Relaxed structures from a DFT study of a Si dangling bond (backed by two Si and one O) near the interface of SiO2 on Si(001)

They can include metastable forms and reference structures, such as a clean host or a free molecule. Learned potentials proposed many of the starting structures, and made any amorphous part.

A reaction's end (ClH6O86Si166, net moment 1 μB), relaxed in r2SCAN:
259
Lattice="12.1738 0 0 0 12.1738 0 -0.3008 0.1299 29.8115" pbc="T T T"
O 5.98 6.077 0.097
Si 9.365 11.252 0.114
O 3.816 1.392 0.207
Si 2.471 8.958 0.4
Si 2.265 0.929 0.532
O 10.424 10.09 0.477
Si 4.491 5.56 0.632
Si 11.738 7.684 0.626
Si 7.12 10.57 0.626
Si 5.293 1.927 0.696
Si 11.914 3.913 0.723
Si 7.466 6.627 0.67
Si 9.567 3.288 0.888
O 9.888 0.307 1.014
Si 2.327 10.988 1.675
Si 3.526 7.346 1.819
Si 6.118 0.084 1.919
Si 1.12 2.439 1.941
Si 7.208 8.595 1.931
Si 10.916 9.434 1.921
Si 8.42 4.971 2.027
Si 12.11 5.872 1.973
Si 4.825 3.743 2.064
Si 9.668 1.4 2.216
Si 4.178 11.564 3.14
Si 5.33 8.014 3.237
Si 0.521 10.422 3.159
Si 2.923 3.145 3.308
Si 1.771 6.645 3.252
Si 9.046 9.096 3.326
Si 7.809 0.692 3.428
Si 11.588 1.787 3.443
Si 6.649 4.288 3.402
Si 10.255 5.559 3.377
Si 1.13 8.552 4.536
Si 3.549 1.223 4.554
Si 5.998 6.182 4.635
Si 4.755 9.808 4.623
Si 10.882 3.683 4.685
Si 2.369 4.921 4.715
Si 8.446 10.965 4.663
Si -0.044 12.113 4.716
Si 7.208 2.486 4.781
Si 9.658 7.345 4.753
Si 1.784 0.611 6.011
Si 5.335 1.836 6.011
Si 0.525 4.309 6.038
Si 4.206 5.531 6.031
Si 11.527 7.973 6.012
Si 2.933 9.159 5.966
Si 6.599 10.371 6.004
Si 10.265 11.559 6.039
Si 9.069 3.075 6.069
Si 7.806 6.737 6.051
Si 9.672 1.231 7.389
Si 1.145 2.457 7.359
Si 4.778 3.676 7.371
Si 8.433 4.904 7.404
Si -0.07 6.137 7.383
Si 3.571 7.355 7.37
Si 7.209 8.561 7.401
Si 10.881 9.758 7.41
Si 2.359 10.967 7.374
Si 5.987 12.197 7.371
Si 7.825 0.638 8.725
Si 11.497 1.859 8.734
Si 2.958 3.079 8.73
Si 6.603 4.268 8.745
Si 10.274 5.522 8.74
Si 1.757 6.726 8.738
Si 4.173 11.575 8.74
Si 5.393 7.938 8.757
Si 9.046 9.145 8.764
Si 0.532 10.395 8.75
Si -0.073 0.056 10.108
Si 3.562 1.248 10.084
Si 7.233 2.457 10.105
Si 10.898 3.692 10.098
Si 2.374 4.898 10.103
Si 5.988 6.087 10.117
Si 9.639 7.303 10.126
Si 1.125 8.547 10.083
Si 4.789 9.766 10.105
Si 8.437 10.998 10.092
Si 5.391 1.847 11.438
Si 11.482 7.92 11.449
Si 2.952 9.135 11.428
Si 10.261 11.628 11.446
Si 1.746 0.664 11.475
Si 9.062 3.098 11.457
Si 0.569 4.275 11.463
Si 4.173 5.491 11.508
Si 7.815 6.667 11.491
Si 6.611 10.398 11.453
Si 9.681 1.296 12.818
Si 4.807 3.637 12.846
Si -0.035 6.093 12.806
Si 3.534 7.344 12.838
Si 7.182 8.536 12.763
Si 10.839 9.767 12.751
Si 2.342 10.96 12.752
Si 5.996 12.228 12.821
Si 1.184 2.486 12.889
Si 8.443 4.857 12.909
Si 8.99 9.179 14.082
Si 0.514 10.316 14.072
Si 4.142 11.554 14.126
Si 7.827 0.753 14.158
Si 11.493 1.906 14.213
Si 10.354 5.491 14.181
Si 1.746 6.682 14.236
Si 5.371 7.981 14.152
Si 3.05 3.01 14.284
Si 6.578 4.226 14.278
Si 9.724 7.392 15.406
Si 8.339 11.034 15.393
Si -0.072 12.152 15.397
Si 5.972 6.173 15.481
Si 1.073 8.533 15.537
Si 4.779 9.785 15.543
Si 3.592 1.1 15.627
Si 2.506 4.886 15.605
Si 10.916 3.704 15.658
Si 7.156 2.4 15.757
Si 7.939 6.626 16.633
Si 10.282 11.373 16.606
Si 1.783 0.099 16.816
Si 11.274 8.425 16.848
Si 2.84 9.347 16.814
Si 6.436 10.935 16.78
Si 8.874 3.582 16.915
Si 0.684 4.316 16.935
Si 5.54 1.057 17
Si 4.311 5.574 17.017
O 8.29 5.104 17.107
O 10.744 9.927 17.178
O 2.323 10.812 17.32
O 0.407 5.772 17.611
H 4.811 4.349 17.713
O 7.853 7.661 17.893
Cl 9.88 0.401 18.216
O 1.285 0.756 18.218
O 1.044 3.342 18.196
O 3.077 8.422 18.16
O 6.871 10.178 18.182
O 11.373 7.856 18.376
O 9.157 3.2 18.477
Si 4.15 7.3 18.659
Si 7.031 8.694 18.817
Si 11.732 6.363 18.851
O 10.382 5.511 19.025
O 5.545 8.074 18.971
Si 1.588 2.091 19.059
Si 4.615 1.359 19.208
O 3.201 2.198 19.253
Si 9.667 4.204 19.641
O 4.341 12.032 19.807
O 3.712 6.722 20.135
O 5.635 2.152 20.191
O 0.455 6.365 20.175
O 7.84 8.838 20.204
H 11.804 10.322 20.157
O 0.787 1.982 20.463
O 10.764 3.422 20.495
O 8.43 4.714 20.515
H 2.138 11.023 20.575
O 6.065 5.743 20.82
Si 3.466 11.406 21.049
O 8.014 1.502 21.095
H 2.404 8.03 21.111
O 10.6 0.895 21.224
Si 11.545 2.22 21.209
O 8.71 11.169 21.156
Si 4.689 6.369 21.401
Si 6.557 2.051 21.517
Si 8.123 9.713 21.538
Si 7.259 4.958 21.57
Si 9.105 0.461 21.685
Si 0.555 6.958 21.671
O 4.208 10.114 21.682
O 1.729 8.059 21.797
O 6.72 3.538 22.134
O 11.325 7.648 22.057
O 3.346 0.368 22.199
O 5.039 7.714 22.212
O 3.985 5.253 22.329
O 6.721 9.82 22.324
O 9.2 9.036 22.512
O 5.863 1.087 22.631
O 0.794 5.683 22.639
Si 5.23 9.272 22.595
O 11.804 2.707 22.73
O 7.742 5.867 22.823
Si 4.338 1.147 23.204
O 3.897 2.695 23.171
O 9.959 4.598 23.2
Si 10.398 8.246 23.223
O 8.991 0.545 23.3
Si 3.868 4.241 23.588
Si 10.998 3.545 23.856
Si 8.953 5.672 23.88
O 9.744 7.056 24.117
Si 1.078 5.323 24.18
O 11.296 9.165 24.217
O 4.978 9.447 24.195
O 2.448 4.499 24.303
O 11.292 0.259 24.454
Si 9.843 0.957 24.601
O 4.249 0.46 24.675
O 10.096 2.545 24.744
O 5.042 4.524 24.675
O -0.107 4.367 24.75
O 1.158 6.691 25.019
O 1.698 12.009 24.954
O 4.805 7.065 25.131
O 8.412 5.116 25.288
Si 5.436 8.52 25.448
O 7.064 8.503 25.593
Si 0.22 12.176 25.595
Si 3.088 0.115 25.752
Si 11.185 9.393 25.827
O 9.078 0.476 25.917
Si 4.948 5.631 25.855
O 9.592 9.439 26.086
O -0.243 10.769 26.291
Si 1.126 7.393 26.472
O 2.268 8.539 26.5
O 0.315 1.336 26.554
O 11.87 8.151 26.629
Si 8.076 9.273 26.607
O 2.912 1.41 26.72
O 6.285 5.754 26.744
O 3.313 11.021 26.724
Si 7.751 5.077 26.752
O 3.679 5.264 26.765
O 7.46 10.761 26.802
O 4.826 8.99 26.878
O 7.451 3.554 27.184
Si 8.278 12.102 27.186
Si 3.331 9.495 27.252
Si 1.559 1.942 27.447
O 1.75 3.562 27.608
O 1.386 6.221 27.582
O 7.261 1.033 27.762
Si 2.477 5.019 27.805
O 8.729 5.872 27.776
O 8.174 8.475 28.009
Si 7.281 2.516 28.402
O 9.323 11.73 28.362
Si 8.741 7.162 28.79
O 3.028 9.397 28.842
O 1.274 1.22 28.873
H -0.16 4.28 29.125
O 5.89 2.62 29.241
H 6.037 10.483 29.192
O 8.561 2.792 29.344
O 3.158 5.165 29.271
O 10.273 7.432 29.316
O 0.676 8.464 29.806

A reaction's end (ClH6O86Si166, net moment 1 μB), relaxed in r2SCAN:
259
Lattice="12.1738 0 0 0 12.1738 0 -0.3008 0.1299 29.8115" pbc="T T T"
O 0.975 8.326 -0.002
O 5.979 6.07 0.1
Si 9.364 11.243 0.122
O 3.815 1.383 0.212
Si 2.469 8.95 0.403
Si 2.263 0.92 0.536
O 10.421 10.079 0.482
Si 4.489 5.552 0.634
Si 11.738 7.675 0.63
Si 7.118 10.562 0.63
Si 5.291 1.918 0.701
Si 11.911 3.903 0.725
Si 7.464 6.62 0.674
Si 9.565 3.279 0.892
O 9.888 0.295 1.023
Si 2.325 10.979 1.679
Si 3.523 7.338 1.821
Si 6.116 0.075 1.923
Si 1.117 2.429 1.944
Si 7.204 8.588 1.935
Si 10.914 9.424 1.925
Si 8.417 4.962 2.03
Si 12.107 5.863 1.975
Si 4.822 3.735 2.067
Si 9.665 1.392 2.222
Si 4.175 11.556 3.143
Si 5.326 8.005 3.24
Si 0.518 10.414 3.162
Si 2.92 3.136 3.311
Si 1.768 6.636 3.253
Si 9.043 9.087 3.329
Si 7.806 0.684 3.432
Si 11.586 1.779 3.447
Si 6.646 4.28 3.404
Si 10.252 5.551 3.379
Si 1.126 8.543 4.537
Si 3.545 1.214 4.557
Si 5.993 6.174 4.637
Si 4.752 9.8 4.626
Si 10.878 3.675 4.687
Si 2.364 4.913 4.717
Si 8.444 10.956 4.665
Si -0.048 12.104 4.719
Si 7.204 2.478 4.783
Si 9.653 7.336 4.755
Si 1.779 0.602 6.014
Si 5.331 1.828 6.013
Si 0.521 4.302 6.041
Si 4.201 5.523 6.032
Si 11.523 7.965 6.013
Si 2.929 9.151 5.966
Si 6.596 10.361 6.005
Si 10.261 11.55 6.042
Si 9.066 3.067 6.07
Si 7.801 6.729 6.053
Si 9.668 1.223 7.39
Si 1.141 2.449 7.36
Si 4.772 3.668 7.372
Si 8.428 4.895 7.404
Si -0.075 6.13 7.384
Si 3.567 7.349 7.37
Si 7.205 8.551 7.403
Si 10.877 9.748 7.412
Si 2.354 10.957 7.376
Si 5.985 12.187 7.369
Si 7.821 0.629 8.724
Si 11.492 1.851 8.734
Si 2.953 3.072 8.731
Si 6.597 4.261 8.743
Si 10.268 5.513 8.74
Si 1.751 6.722 8.736
Si 4.171 11.565 8.736
Si 5.388 7.932 8.759
Si 9.042 9.133 8.767
Si 0.525 10.383 8.754
Si -0.077 0.047 10.107
Si 3.56 1.237 10.079
Si 7.227 2.449 10.1
Si 10.893 3.684 10.098
Si 2.368 4.896 10.098
Si 5.982 6.079 10.116
Si 9.634 7.291 10.132
Si 1.115 8.535 10.089
Si 4.782 9.76 10.106
Si 8.433 10.987 10.091
Si 5.387 1.84 11.435
Si 2.942 9.133 11.428
Si 10.257 11.615 11.445
Si 1.747 0.651 11.469
Si 9.054 3.09 11.451
Si 0.565 4.271 11.457
Si 4.165 5.488 11.504
Si 7.808 6.658 11.494
Si 11.473 7.9 11.463
Si 6.607 10.392 11.451
Si 9.674 1.288 12.806
Si 4.798 3.634 12.837
Si -0.043 6.066 12.829
Si 3.522 7.34 12.832
Si 7.171 8.529 12.762
Si 10.835 9.754 12.755
Si 2.328 10.952 12.76
Si 5.993 12.222 12.82
Si 1.194 2.482 12.866
Si 8.435 4.841 12.912
Si 5.352 7.987 14.147
Si 8.979 9.172 14.077
Si 0.504 10.299 14.088
Si 4.135 11.552 14.122
Si 7.825 0.75 14.156
Si 11.511 1.882 14.165
Si 10.329 5.474 14.19
Si 1.746 6.676 14.242
Si 3.047 3.008 14.279
Si 6.56 4.229 14.271
Si 9.72 7.379 15.4
Si 8.33 11.026 15.389
Si -0.091 12.145 15.392
Si 5.963 6.184 15.47
Si 1.071 8.52 15.549
Si 4.764 9.788 15.547
Si 3.585 1.099 15.618
Si 2.525 4.889 15.601
Si 7.129 2.402 15.742
Si 10.973 3.428 15.898
Si 7.921 6.651 16.623
Si 10.26 11.367 16.62
Si 1.768 0.117 16.803
Si 11.266 8.409 16.846
Si 2.825 9.363 16.827
Si 6.427 10.937 16.776
H 11.044 2.242 16.888
Si 8.802 3.607 16.939
Si 5.531 1.05 16.994
Si 0.742 4.325 16.976
Si 4.317 5.585 17.018
O 8.237 5.128 17.12
O 10.75 9.917 17.16
O 2.303 10.831 17.328
O 0.423 5.8 17.595
H 4.821 4.364 17.717
O 7.842 7.696 17.874
O 1.27 0.821 18.181
O 3.073 8.439 18.174
O 6.851 10.195 18.189
Cl 9.76 0.29 18.279
O 1.171 3.432 18.279
O 11.332 7.837 18.375
O 9.044 3.202 18.504
Si 4.146 7.311 18.662
Si 11.72 6.347 18.836
Si 7.021 8.711 18.817
O 10.394 5.451 18.978
O 5.542 8.08 18.978
Si 1.62 2.108 19.082
Si 4.647 1.326 19.22
O 3.229 2.147 19.302
Si 9.648 4.184 19.642
O 4.392 11.995 19.818
O 3.713 6.72 20.136
O 5.676 2.125 20.186
O 0.423 6.347 20.173
O 7.836 8.843 20.202
O 0.795 1.968 20.47
O 10.745 3.368 20.462
O 8.466 4.756 20.553
H 2.157 11.036 20.558
O 6.073 5.744 20.822
Si 3.485 11.392 21.048
O 8.047 1.506 21.118
H 2.401 8.002 21.101
O 10.621 0.861 21.249
Si 11.547 2.198 21.206
O 8.705 11.161 21.175
Si 4.691 6.359 21.4
Si 6.582 2.046 21.523
Si 8.115 9.705 21.545
Si 7.266 4.967 21.583
Si 9.119 0.446 21.706
Si 0.542 6.95 21.664
O 4.193 10.088 21.692
O 1.711 8.058 21.769
O 6.732 3.538 22.128
O 11.316 7.639 22.063
O 3.371 0.357 22.197
O 5.035 7.697 22.225
O 3.988 5.236 22.32
O 6.711 9.809 22.327
O 9.188 9.02 22.519
O 5.882 1.089 22.641
O 0.797 5.68 22.634
Si 5.223 9.256 22.605
O 11.798 2.716 22.719
O 7.727 5.868 22.85
Si 4.354 1.14 23.207
O 3.903 2.685 23.172
O 9.952 4.598 23.202
Si 10.392 8.238 23.229
O 8.995 0.525 23.32
Si 3.871 4.231 23.584
Si 10.996 3.546 23.852
Si 8.949 5.669 23.894
O 9.743 7.051 24.131
Si 1.081 5.319 24.175
O 11.292 9.162 24.217
O 4.976 9.437 24.204
O 2.45 4.492 24.297
O 11.302 0.256 24.458
Si 9.852 0.952 24.612
O 4.259 0.453 24.678
O 10.101 2.541 24.742
O -0.106 4.366 24.744
O 5.044 4.519 24.671
O 1.165 6.686 25.016
O 1.707 12.001 24.956
O 4.805 7.058 25.139
O 8.42 5.104 25.301
Si 5.438 8.51 25.456
O 7.066 8.495 25.598
Si 0.229 12.168 25.598
Si 11.188 9.386 25.828
Si 3.097 12.282 25.754
O 9.093 0.477 25.934
Si 4.949 5.621 25.856
O 9.596 9.431 26.094
O -0.237 10.761 26.292
Si 1.131 7.385 26.469
O 2.272 8.532 26.502
O 0.322 1.327 26.557
O 11.875 8.143 26.627
Si 8.08 9.266 26.611
O 2.919 1.402 26.724
O 6.285 5.743 26.746
O 3.32 11.013 26.727
Si 7.751 5.067 26.762
O 3.681 5.248 26.765
O 7.466 10.755 26.802
O 4.83 8.981 26.887
O 7.449 3.544 27.192
Si 8.283 12.096 27.192
Si 3.334 9.488 27.256
Si 1.565 1.932 27.451
O 1.752 3.552 27.613
O 1.389 6.212 27.578
O 7.259 1.023 27.767
Si 2.478 5.009 27.805
O 8.726 5.862 27.787
O 8.173 8.469 28.014
Si 7.279 2.505 28.408
O 9.322 11.721 28.371
Si 8.739 7.156 28.796
O 3.026 9.392 28.845
O 1.276 1.209 28.876
H -0.163 4.27 29.127
O 5.888 2.61 29.246
H 6.037 10.476 29.194
O 8.56 2.779 29.35
O 3.158 5.159 29.272
O 10.272 7.425 29.319

A reaction's end (ClH6O86Si166, net moment 1 μB), relaxed in r2SCAN:
259
Lattice="12.1738 0 0 0 12.1738 0 -0.3008 0.1299 29.8115" pbc="T T T"
O 5.978 6.067 0.09
Si 9.36 11.239 0.128
O 3.812 1.387 0.199
Si 2.464 8.949 0.408
Si 2.263 0.92 0.536
O 10.418 10.076 0.48
Si 4.491 5.552 0.636
Si 11.734 7.673 0.625
Si 7.114 10.562 0.633
Si 5.287 1.921 0.695
Si 11.91 3.901 0.725
Si 7.464 6.615 0.667
Si 9.563 3.279 0.89
O 9.89 0.298 1.016
Si 2.323 10.98 1.679
Si 3.522 7.337 1.82
Si 6.113 0.079 1.921
Si 1.119 2.43 1.943
Si 7.204 8.584 1.929
Si 10.914 9.421 1.925
Si 8.417 4.962 2.029
Si 12.106 5.862 1.971
Si 4.822 3.735 2.066
Si 9.665 1.392 2.218
Si 4.174 11.557 3.142
Si 1.766 6.636 3.25
Si 5.327 8.004 3.237
Si 0.516 10.414 3.161
Si 2.92 3.136 3.309
Si 9.041 9.086 3.327
Si 7.806 0.685 3.429
Si 11.585 1.78 3.446
Si 6.646 4.281 3.404
Si 10.252 5.551 3.378
Si 1.126 8.544 4.536
Si 3.546 1.216 4.557
Si 5.994 6.174 4.638
Si 4.753 9.799 4.624
Si 10.88 3.676 4.688
Si 2.364 4.913 4.716
Si 8.443 10.956 4.664
Si -0.047 12.106 4.719
Si 7.206 2.478 4.783
Si 9.653 7.336 4.754
Si 1.782 0.604 6.012
Si 5.333 1.827 6.014
Si 0.523 4.301 6.042
Si 4.201 5.523 6.032
Si 11.523 7.966 6.011
Si 2.93 9.149 5.966
Si 6.596 10.361 6.005
Si 10.262 11.551 6.041
Si 9.067 3.067 6.072
Si 7.802 6.728 6.054
Si 9.669 1.222 7.39
Si 1.144 2.449 7.361
Si 4.775 3.67 7.37
Si 8.43 4.896 7.406
Si -0.073 6.132 7.382
Si 3.567 7.348 7.368
Si 7.206 8.553 7.4
Si 10.881 9.749 7.411
Si 2.358 10.959 7.371
Si 5.987 12.187 7.37
Si 7.823 0.628 8.727
Si 11.495 1.849 8.736
Si 2.957 3.071 8.732
Si 6.599 4.262 8.745
Si 10.272 5.514 8.742
Si 1.751 6.722 8.738
Si 4.172 11.565 8.738
Si 5.389 7.929 8.757
Si 9.043 9.136 8.765
Si 0.534 10.386 8.751
Si -0.074 0.044 10.111
Si 3.56 1.238 10.084
Si 7.23 2.448 10.103
Si 10.898 3.685 10.096
Si 2.37 4.895 10.101
Si 5.986 6.082 10.118
Si 9.638 7.296 10.129
Si 1.126 8.541 10.089
Si 4.785 9.755 10.109
Si 8.436 10.987 10.095
Si 5.39 1.837 11.434
Si 9.061 3.088 11.447
Si 11.482 7.914 11.449
Si 2.953 9.125 11.44
Si 10.26 11.614 11.448
Si 1.747 0.651 11.474
Si 0.567 4.266 11.458
Si 4.169 5.486 11.504
Si 7.812 6.663 11.49
Si 6.61 10.382 11.452
Si 9.681 1.288 12.808
Si 4.799 3.63 12.831
Si -0.027 6.09 12.798
Si 7.181 8.527 12.772
Si 10.835 9.755 12.764
Si 2.338 10.952 12.759
Si 5.993 12.213 12.814
Si 1.19 2.477 12.883
Si 8.445 4.846 12.902
Si 3.543 7.331 12.851
Si 7.828 0.732 14.144
Si 8.985 9.166 14.104
Si 0.509 10.307 14.083
Si 4.146 11.54 14.129
Si 11.499 1.89 14.203
Si 10.355 5.494 14.17
Si 1.746 6.673 14.245
Si 5.383 7.962 14.175
Si 3.052 2.997 14.283
Si 6.574 4.222 14.264
Si 9.714 7.37 15.428
Si 8.327 11.032 15.408
Si -0.061 12.156 15.41
Si 5.987 6.146 15.505
Si 1.073 8.525 15.545
Si 3.591 1.091 15.622
Si 10.954 3.707 15.624
Si 2.519 4.874 15.603
Si 4.777 9.773 15.553
Si 7.122 2.374 15.717
Si 10.292 11.35 16.587
Si 8.852 3.614 16.721
Si 7.945 6.591 16.675
Si 1.795 0.091 16.821
Si 11.273 8.41 16.849
Si 2.837 9.343 16.823
Si 6.43 10.92 16.794
Si 0.711 4.3 16.939
Si 5.536 1.035 17.002
Si 4.312 5.556 17.029
O 8.319 5.074 17.234
O 10.744 9.915 17.195
O 2.326 10.806 17.345
O 0.43 5.761 17.612
H 4.801 4.341 17.753
O 7.854 7.621 17.939
O 1.292 0.756 18.223
O 1.036 3.343 18.231
O 3.069 8.414 18.172
O 6.885 10.154 18.19
Cl 9.934 0.266 18.376
O 9.174 3.132 18.419
O 11.356 7.83 18.383
H 9.439 2.178 18.514
Si 4.142 7.289 18.66
Si 11.756 6.35 18.843
Si 7.025 8.674 18.834
O 10.417 5.45 19.011
O 5.537 8.063 18.985
Si 1.598 2.082 19.07
Si 4.623 1.35 19.208
O 3.207 2.191 19.28
Si 9.68 4.207 19.666
O 4.354 12.024 19.814
O 3.698 6.712 20.138
O 5.662 2.136 20.185
O 0.44 6.336 20.188
O 7.828 8.819 20.227
O 8.386 4.671 20.445
O 0.783 1.956 20.472
O 10.7 3.294 20.454
H 2.142 11.024 20.569
O 6.047 5.721 20.811
Si 3.471 11.395 21.048
O 8.039 1.489 21.099
H 2.401 8.01 21.101
Si 11.552 2.163 21.233
O 8.695 11.148 21.187
O 10.613 0.839 21.284
Si 4.675 6.356 21.401
Si 6.569 2.03 21.519
Si 7.245 4.943 21.553
Si 8.106 9.689 21.562
Si 9.101 0.43 21.728
Si 0.549 6.954 21.677
O 4.199 10.095 21.679
O 1.718 8.06 21.778
O 6.742 3.519 22.131
O 11.315 7.641 22.053
O 3.354 0.355 22.201
O 5.036 7.696 22.213
O 3.976 5.237 22.328
O 6.707 9.805 22.345
O 9.188 9.015 22.532
O 5.873 1.071 22.631
O 0.791 5.684 22.647
Si 5.213 9.255 22.604
O 11.804 2.722 22.722
O 7.768 5.862 22.774
Si 4.344 1.133 23.208
O 3.91 2.683 23.165
O 9.953 4.583 23.18
Si 10.396 8.232 23.231
O 8.968 0.533 23.335
Si 3.862 4.226 23.59
Si 10.993 3.544 23.86
Si 8.948 5.658 23.869
O 9.749 7.033 24.119
Si 1.077 5.318 24.188
O 11.299 9.149 24.217
O 4.954 9.432 24.199
O 2.436 4.473 24.295
O 11.292 0.259 24.452
Si 9.842 0.95 24.624
O 4.252 0.449 24.677
O 10.092 2.542 24.74
O 5.035 4.517 24.672
O -0.119 4.37 24.751
O 1.167 6.683 25.026
O 1.698 12 24.951
O 4.8 7.056 25.132
O 8.382 5.099 25.262
Si 5.427 8.51 25.454
O 7.055 8.501 25.586
Si 0.221 12.169 25.596
Si 11.181 9.383 25.829
Si 3.087 12.28 25.755
O 9.093 0.478 25.945
Si 4.939 5.622 25.858
O 9.586 9.427 26.073
O -0.248 10.761 26.285
Si 1.126 7.386 26.482
O 2.265 8.533 26.506
O 0.315 1.329 26.551
O 11.867 8.141 26.628
Si 8.072 9.266 26.604
O 2.909 1.403 26.717
Si 7.744 5.067 26.745
O 6.278 5.742 26.742
O 3.312 11.011 26.723
O 3.666 5.253 26.757
O 7.46 10.757 26.791
O 4.822 8.979 26.884
O 7.451 3.544 27.178
Si 8.274 12.094 27.201
Si 3.327 9.488 27.262
Si 1.558 1.931 27.452
O 1.746 3.552 27.606
O 1.38 6.211 27.586
O 8.731 5.872 27.748
O 7.253 1.027 27.763
Si 2.472 5.008 27.811
O 8.17 8.467 28.002
Si 7.275 2.511 28.405
O 9.314 11.712 28.372
Si 8.739 7.152 28.784
O 3.023 9.392 28.847
O 1.272 1.204 28.872
H -0.167 4.267 29.125
O 5.882 2.617 29.235
H 6.043 10.481 29.189
O 8.557 2.788 29.34
O 3.161 5.155 29.269
O 10.27 7.425 29.306
O 0.672 8.455 29.8
